Relaxed surfaces of SnPb3Te4 (R-3m)

Miller indices refer to the conventional cell with roughly a = 4.6 Å, c = 44.6 Å. A slab's termination, or an adsorbate's site, needn't be the most stable one. Unless it was free, the lattice is the bulk crystal's, which may come from another functional.

A (01-15) slab with O added as an adsorbate (1 O, 12 Pb, 4 Sn and 16 Te atoms), relaxed in r2SCAN+rVV10 with the first 17 atoms held:
33
Lattice="9.1216 0 0 2.2804 16.3025 0 0 0 21.6469" pbc="T T F"
Sn 2.286 16.078 6.37
Te 4.539 14.271 6.463
Te 9.141 14.282 6.466
Pb 2.271 12.212 6.837
Pb 6.852 11.928 7.16
Te 4.557 9.692 7.383
Te 9.122 9.683 7.38
Pb 2.294 7.464 8.047
Pb 6.825 7.51 8.001
Te 4.557 5.117 8.181
Te 9.125 5.108 8.152
Pb 2.266 2.928 8.818
Pb 6.851 2.913 8.816
Te 4.561 0.548 9.073
Te 9.12 0.584 9.24
Sn 4.653 14.699 9.57
Sn 9.03 14.717 9.577
Te 2.279 12.545 9.97
Te 6.837 12.56 10.038
Pb 4.561 10.198 10.324
Pb 9.146 10.191 10.332
Te 2.285 8.011 10.993
Te 6.837 8.012 10.962
Pb 4.627 5.608 11.141
Pb 9.158 5.659 11.099
Te 6.904 3.441 11.764
Te 2.267 3.454 11.764
Pb 4.705 1.188 12.003
Pb 0.249 0.913 12.303
Te 8.527 14.8 12.687
Te 4.81 15.146 12.676
O 10.541 15.121 12.735
Sn 2.519 13.377 12.861

A (01-15) slab with O added as an adsorbate (1 O, 12 Pb, 4 Sn and 16 Te atoms), relaxed in r2SCAN+rVV10 with the first 17 atoms held:
33
Lattice="9.1216 0 0 2.2804 16.3025 0 0 0 21.6469" pbc="T T F"
Sn 2.286 16.078 6.37
Te 4.539 14.271 6.463
Te 9.141 14.282 6.466
Pb 2.271 12.212 6.837
Pb 6.852 11.928 7.16
Te 4.557 9.692 7.383
Te 9.122 9.683 7.38
Pb 2.294 7.464 8.047
Pb 6.825 7.51 8.001
Te 4.557 5.117 8.181
Te 9.125 5.108 8.152
Pb 2.266 2.928 8.818
Pb 6.851 2.913 8.816
Te 4.561 0.548 9.073
Te 9.12 0.584 9.24
Sn 4.653 14.699 9.57
Sn 9.03 14.717 9.577
Te 2.27 12.557 9.88
Te 6.828 12.554 10.091
Pb 4.534 10.203 10.321
Pb 9.148 10.227 10.331
Te 2.256 8.007 10.994
Te 6.852 8.01 10.966
Pb 4.574 5.607 11.148
Pb 9.062 5.692 11.084
Te 2.319 3.424 11.776
Te 6.805 3.431 11.762
Pb 4.461 1.238 11.969
Pb 9.094 0.822 12.369
Te 4.439 15.094 12.708
Sn 2.871 12.67 12.834
Te 9.22 15.071 12.772
O 10.149 13.384 13.167

A (01-15) slab with O added as an adsorbate (1 O, 12 Pb, 4 Sn and 16 Te atoms), relaxed in r2SCAN+rVV10 with the first 17 atoms held:
33
Lattice="9.1216 0 0 2.2804 16.3025 0 0 0 21.6469" pbc="T T F"
Sn 2.286 16.078 6.37
Te 4.539 14.271 6.463
Te 9.141 14.282 6.466
Pb 2.271 12.212 6.837
Pb 6.852 11.928 7.16
Te 4.557 9.692 7.383
Te 9.122 9.683 7.38
Pb 2.294 7.464 8.047
Pb 6.825 7.51 8.001
Te 4.557 5.117 8.181
Te 9.125 5.108 8.152
Pb 2.266 2.928 8.818
Pb 6.851 2.913 8.816
Te 4.561 0.548 9.073
Te 9.12 0.584 9.24
Sn 4.653 14.699 9.57
Sn 9.03 14.717 9.577
Te 2.275 12.531 9.84
Te 6.84 12.57 10.05
Pb 4.508 10.218 10.328
Pb 9.147 10.208 10.32
Te 2.257 8.038 10.986
Te 6.853 8.045 10.961
Pb 4.584 5.664 11.13
Pb 9.001 5.658 11.098
Te 6.777 3.458 11.75
Te 2.306 3.557 11.755
Pb 4.206 1.133 12.038
Pb 9.149 1.097 12.306
O 2.095 0.06 12.423
Te 9.366 15.153 12.689
Sn 2.118 13.03 12.792
Te 4.616 14.425 12.848

A (01-15) slab with O added as an adsorbate (1 O, 12 Pb, 4 Sn and 16 Te atoms), relaxed in r2SCAN+rVV10 with the first 17 atoms held:
33
Lattice="9.1216 0 0 2.2804 16.3025 0 0 0 21.6469" pbc="T T F"
Sn 2.286 16.078 6.37
Te 4.539 14.271 6.463
Te 9.141 14.282 6.466
Pb 2.271 12.212 6.837
Pb 6.852 11.928 7.16
Te 4.557 9.692 7.383
Te 9.122 9.683 7.38
Pb 2.294 7.464 8.047
Pb 6.825 7.51 8.001
Te 4.557 5.117 8.181
Te 9.125 5.108 8.152
Pb 2.266 2.928 8.818
Pb 6.851 2.913 8.816
Te 4.561 0.548 9.073
Te 9.12 0.584 9.24
Sn 4.653 14.699 9.57
Sn 9.03 14.717 9.577
Te 2.234 12.723 9.85
Te 6.872 12.657 10.049
Pb 9.148 10.138 10.341
Pb 4.505 10.275 10.726
Te 2.268 8.004 11.007
Te 6.859 8.058 10.987
Pb 9.098 5.633 11.124
Pb 4.536 5.546 11.168
Te 2.23 3.471 11.735
Te 6.842 3.429 11.751
Pb 4.62 1.042 12.05
Pb 9.123 0.813 12.344
Te 9.069 15.176 12.432
Te 4.559 15.094 12.532
O 4.084 11.204 12.661
Sn 2.815 12.644 12.949

A (01-15) slab with O added as an adsorbate (1 O, 12 Pb, 4 Sn and 16 Te atoms), relaxed in r2SCAN+rVV10 with the first 17 atoms held:
33
Lattice="9.1216 0 0 2.2804 16.3025 0 0 0 21.6469" pbc="T T F"
Sn 2.286 16.078 6.37
Te 4.539 14.271 6.463
Te 9.141 14.282 6.466
Pb 2.271 12.212 6.837
Pb 6.852 11.928 7.16
Te 4.557 9.692 7.383
Te 9.122 9.683 7.38
Pb 2.294 7.464 8.047
Pb 6.825 7.51 8.001
Te 4.557 5.117 8.181
Te 9.125 5.108 8.152
Pb 2.266 2.928 8.818
Pb 6.851 2.913 8.816
Te 4.561 0.548 9.073
Te 9.12 0.584 9.24
Sn 4.653 14.699 9.57
Sn 9.03 14.717 9.577
Te 2.284 12.534 9.848
Te 6.834 12.538 10.064
Pb 4.467 10.221 10.324
Pb 9.175 10.21 10.324
Te 2.249 7.963 10.995
Te 6.844 8.093 10.962
Pb 4.73 5.652 11.128
Pb 8.856 5.673 11.085
Te 2.257 3.745 11.736
Te 6.777 3.359 11.777
Pb 4.526 0.856 12.102
O 2.47 1.847 12.226
Pb 0.28 0.7 12.387
Te 4.6 14.791 12.731
Te 9.287 14.904 12.725
Sn 2.278 13.038 12.778

A (01-15) slab (12 Pb, 4 Sn and 16 Te atoms), relaxed in r2SCAN+rVV10 with the first 17 atoms held:
32
Lattice="9.1216 0 0 2.2804 16.3025 0 0 0 21.6469" pbc="T T F"
Sn 2.286 16.078 6.37
Te 4.539 14.271 6.463
Te 9.141 14.282 6.466
Pb 2.271 12.212 6.837
Pb 6.852 11.928 7.16
Te 4.557 9.692 7.383
Te 9.122 9.683 7.38
Pb 2.294 7.464 8.047
Pb 6.825 7.51 8.001
Te 4.557 5.117 8.181
Te 9.125 5.108 8.152
Pb 2.266 2.928 8.818
Pb 6.851 2.913 8.816
Te 4.561 0.548 9.073
Te 9.12 0.584 9.24
Sn 4.653 14.699 9.57
Sn 9.03 14.717 9.577
Te 2.266 12.54 9.906
Te 6.829 12.565 10.077
Pb 4.561 10.209 10.329
Pb 9.125 10.195 10.329
Te 2.262 8.018 10.995
Te 6.828 8.006 10.965
Pb 4.571 5.6 11.145
Pb 9.124 5.669 11.096
Te 2.27 3.428 11.77
Te 6.842 3.439 11.765
Pb 4.576 1.201 11.978
Pb 9.131 0.892 12.325
Te 9.153 15.122 12.674
Te 4.559 15.154 12.691
Sn 2.312 13.338 12.77

A (01-15) slab with S added as an adsorbate (12 Pb, 1 S, 4 Sn and 16 Te atoms), relaxed in r2SCAN+rVV10 with the first 17 atoms held:
33
Lattice="9.1216 0 0 2.2804 16.3025 0 0 0 21.6469" pbc="T T F"
Sn 2.286 16.078 6.37
Te 4.539 14.271 6.463
Te 9.141 14.282 6.466
Pb 2.271 12.212 6.837
Pb 6.852 11.928 7.16
Te 4.557 9.692 7.383
Te 9.122 9.683 7.38
Pb 2.294 7.464 8.047
Pb 6.825 7.51 8.001
Te 4.557 5.117 8.181
Te 9.125 5.108 8.152
Pb 2.266 2.928 8.818
Pb 6.851 2.913 8.816
Te 4.561 0.548 9.073
Te 9.12 0.584 9.24
Sn 4.653 14.699 9.57
Sn 9.03 14.717 9.577
Te 2.258 12.557 9.787
Te 6.824 12.554 10.09
Pb 9.172 10.212 10.387
Pb 4.392 10.308 10.55
Te 2.257 7.957 10.998
Te 6.822 8.005 10.977
Pb 4.58 5.649 11.135
Pb 9.06 5.735 11.086
Te 2.279 3.389 11.784
Te 6.837 3.392 11.781
Pb 4.539 1.287 11.966
Pb 9.135 0.898 12.319
Sn 2.407 13.338 12.575
Te 4.561 15.1 12.736
Te 9.264 14.938 12.792
S 2.721 11.141 13.198

A (01-15) slab with S added as an adsorbate (12 Pb, 1 S, 4 Sn and 16 Te atoms), relaxed in r2SCAN+rVV10 with the first 17 atoms held:
33
Lattice="9.1216 0 0 2.2804 16.3025 0 0 0 21.6469" pbc="T T F"
Sn 2.286 16.078 6.37
Te 4.539 14.271 6.463
Te 9.141 14.282 6.466
Pb 2.271 12.212 6.837
Pb 6.852 11.928 7.16
Te 4.557 9.692 7.383
Te 9.122 9.683 7.38
Pb 2.294 7.464 8.047
Pb 6.825 7.51 8.001
Te 4.557 5.117 8.181
Te 9.125 5.108 8.152
Pb 2.266 2.928 8.818
Pb 6.851 2.913 8.816
Te 4.561 0.548 9.073
Te 9.12 0.584 9.24
Sn 4.653 14.699 9.57
Sn 9.03 14.717 9.577
Te 2.283 12.562 9.899
Te 6.838 12.562 10.094
Pb 9.122 10.172 10.337
Pb 4.541 10.251 10.352
Te 2.268 8.005 10.997
Te 6.841 7.999 10.969
Pb 4.563 5.579 11.15
Pb 9.101 5.665 11.098
Te 2.299 3.408 11.771
Te 6.824 3.389 11.769
Pb 4.545 1.143 12.007
Pb 9.124 0.845 12.327
S 4.447 15.418 12.317
Te 9.21 15.08 12.702
Sn 10.59 12.564 12.76
Te 4.069 13.38 13.578

A (01-15) slab with S added as an adsorbate (12 Pb, 1 S, 4 Sn and 16 Te atoms), relaxed in r2SCAN+rVV10 with the first 17 atoms held:
33
Lattice="9.1216 0 0 2.2804 16.3025 0 0 0 21.6469" pbc="T T F"
Sn 2.286 16.078 6.37
Te 4.539 14.271 6.463
Te 9.141 14.282 6.466
Pb 2.271 12.212 6.837
Pb 6.852 11.928 7.16
Te 4.557 9.692 7.383
Te 9.122 9.683 7.38
Pb 2.294 7.464 8.047
Pb 6.825 7.51 8.001
Te 4.557 5.117 8.181
Te 9.125 5.108 8.152
Pb 2.266 2.928 8.818
Pb 6.851 2.913 8.816
Te 4.561 0.548 9.073
Te 9.12 0.584 9.24
Sn 4.653 14.699 9.57
Sn 9.03 14.717 9.577
Te 2.274 12.577 9.908
Te 6.826 12.567 10.098
Pb 4.504 10.234 10.32
Pb 9.187 10.254 10.316
Te 2.267 8.01 10.994
Te 6.835 8.02 10.962
Pb 4.633 5.655 11.135
Pb 9.09 5.685 11.094
Te 2.276 3.42 11.795
Te 6.843 3.435 11.766
Pb 4.561 1.161 11.996
Pb 0.162 1.047 12.317
Te 4.576 15.196 12.64
Te 8.495 14.568 12.714
Sn 2.209 13.533 13.16
S 10.166 15.559 14.231

A (01-15) slab with S added as an adsorbate (12 Pb, 1 S, 4 Sn and 16 Te atoms), relaxed in r2SCAN+rVV10 with the first 17 atoms held:
33
Lattice="9.1216 0 0 2.2804 16.3025 0 0 0 21.6469" pbc="T T F"
Sn 2.286 16.078 6.37
Te 4.539 14.271 6.463
Te 9.141 14.282 6.466
Pb 2.271 12.212 6.837
Pb 6.852 11.928 7.16
Te 4.557 9.692 7.383
Te 9.122 9.683 7.38
Pb 2.294 7.464 8.047
Pb 6.825 7.51 8.001
Te 4.557 5.117 8.181
Te 9.125 5.108 8.152
Pb 2.266 2.928 8.818
Pb 6.851 2.913 8.816
Te 4.561 0.548 9.073
Te 9.12 0.584 9.24
Sn 4.653 14.699 9.57
Sn 9.03 14.717 9.577
Te 2.318 12.677 9.878
Te 6.819 12.666 10.055
Pb 4.482 10.164 10.35
Pb 9.097 10.185 10.643
Te 2.29 8.008 10.994
Te 6.81 8.045 10.981
Pb 9.046 5.614 11.121
Pb 4.56 5.555 11.172
Te 6.878 3.433 11.738
Te 2.251 3.473 11.746
Pb 4.427 1.053 12.047
Pb 9.14 0.832 12.344
Te 4.603 15.141 12.431
Te 9.109 15.171 12.528
Sn 10.867 12.778 12.972
S 9.216 11.078 13.174

A (01-15) slab (12 Pb, 4 Sn and 16 Te atoms), relaxed in HSE06+D4 with the first 17 atoms held:
32
Lattice="9.1216 0 0 2.2804 16.3025 0 0 0 21.6469" pbc="T T F"
Sn 2.286 16.078 6.37
Te 4.539 14.271 6.463
Te 9.141 14.282 6.466
Pb 2.271 12.212 6.837
Pb 6.852 11.928 7.16
Te 4.557 9.692 7.383
Te 9.122 9.683 7.38
Pb 2.294 7.464 8.047
Pb 6.825 7.51 8.001
Te 4.557 5.117 8.181
Te 9.125 5.108 8.152
Pb 2.266 2.928 8.818
Pb 6.851 2.913 8.816
Te 4.561 0.548 9.073
Te 9.12 0.584 9.24
Sn 4.653 14.699 9.57
Sn 9.03 14.717 9.577
Te 2.271 12.596 9.88
Te 6.828 12.616 10.061
Pb 4.547 10.224 10.322
Pb 9.136 10.198 10.326
Te 2.262 8.03 10.992
Te 6.83 8.017 10.962
Pb 9.104 5.656 11.096
Pb 4.574 5.569 11.152
Te 2.266 3.404 11.769
Te 6.828 3.402 11.768
Pb 4.544 1.181 11.972
Pb 9.117 0.844 12.312
Te 4.524 15.09 12.658
Te 9.135 15.092 12.657
Sn 2.267 13.297 12.751

A (01-15) slab with O added as an adsorbate (1 O, 12 Pb, 4 Sn and 16 Te atoms), relaxed in HSE06+D4 with the first 17 atoms held:
33
Lattice="9.1216 0 0 2.2804 16.3025 0 0 0 21.6469" pbc="T T F"
Sn 2.286 16.078 6.37
Te 4.539 14.271 6.463
Te 9.141 14.282 6.466
Pb 2.271 12.212 6.837
Pb 6.852 11.928 7.16
Te 4.557 9.692 7.383
Te 9.122 9.683 7.38
Pb 2.294 7.464 8.047
Pb 6.825 7.51 8.001
Te 4.557 5.117 8.181
Te 9.125 5.108 8.152
Pb 2.266 2.928 8.818
Pb 6.851 2.913 8.816
Te 4.561 0.548 9.073
Te 9.12 0.584 9.24
Sn 4.653 14.699 9.57
Sn 9.03 14.717 9.577
Te 2.27 12.615 9.941
Te 6.836 12.618 10.02
Pb 4.558 10.208 10.321
Pb 9.161 10.208 10.328
Te 2.284 8.031 10.991
Te 6.822 8.034 10.96
Pb 4.647 5.589 11.142
Pb 9.155 5.647 11.101
Te 2.257 3.442 11.766
Te 6.905 3.419 11.766
Pb 4.713 1.142 12
Pb 0.265 0.885 12.287
Te 8.529 14.714 12.649
Te 4.783 15.097 12.645
Sn 2.476 13.359 12.843
O 10.505 15.112 12.802

A (01-15) slab with O added as an adsorbate (1 O, 12 Pb, 4 Sn and 16 Te atoms), relaxed in HSE06+D4 with the first 17 atoms held:
33
Lattice="9.1216 0 0 2.2804 16.3025 0 0 0 21.6469" pbc="T T F"
Sn 2.286 16.078 6.37
Te 4.539 14.271 6.463
Te 9.141 14.282 6.466
Pb 2.271 12.212 6.837
Pb 6.852 11.928 7.16
Te 4.557 9.692 7.383
Te 9.122 9.683 7.38
Pb 2.294 7.464 8.047
Pb 6.825 7.51 8.001
Te 4.557 5.117 8.181
Te 9.125 5.108 8.152
Pb 2.266 2.928 8.818
Pb 6.851 2.913 8.816
Te 4.561 0.548 9.073
Te 9.12 0.584 9.24
Sn 4.653 14.699 9.57
Sn 9.03 14.717 9.577
Te 2.264 12.623 9.867
Te 6.827 12.603 10.076
Pb 4.541 10.205 10.312
Pb 9.161 10.242 10.325
Te 2.253 8.01 10.993
Te 6.86 8.004 10.966
Pb 9.057 5.687 11.081
Pb 4.58 5.569 11.156
Te 2.321 3.379 11.778
Te 6.81 3.39 11.763
Pb 4.453 1.216 11.961
Pb 9.106 0.795 12.346
Te 4.445 15.077 12.671
Te 9.228 15.05 12.732
Sn 2.865 12.666 12.817
O 10.166 13.4 13.191
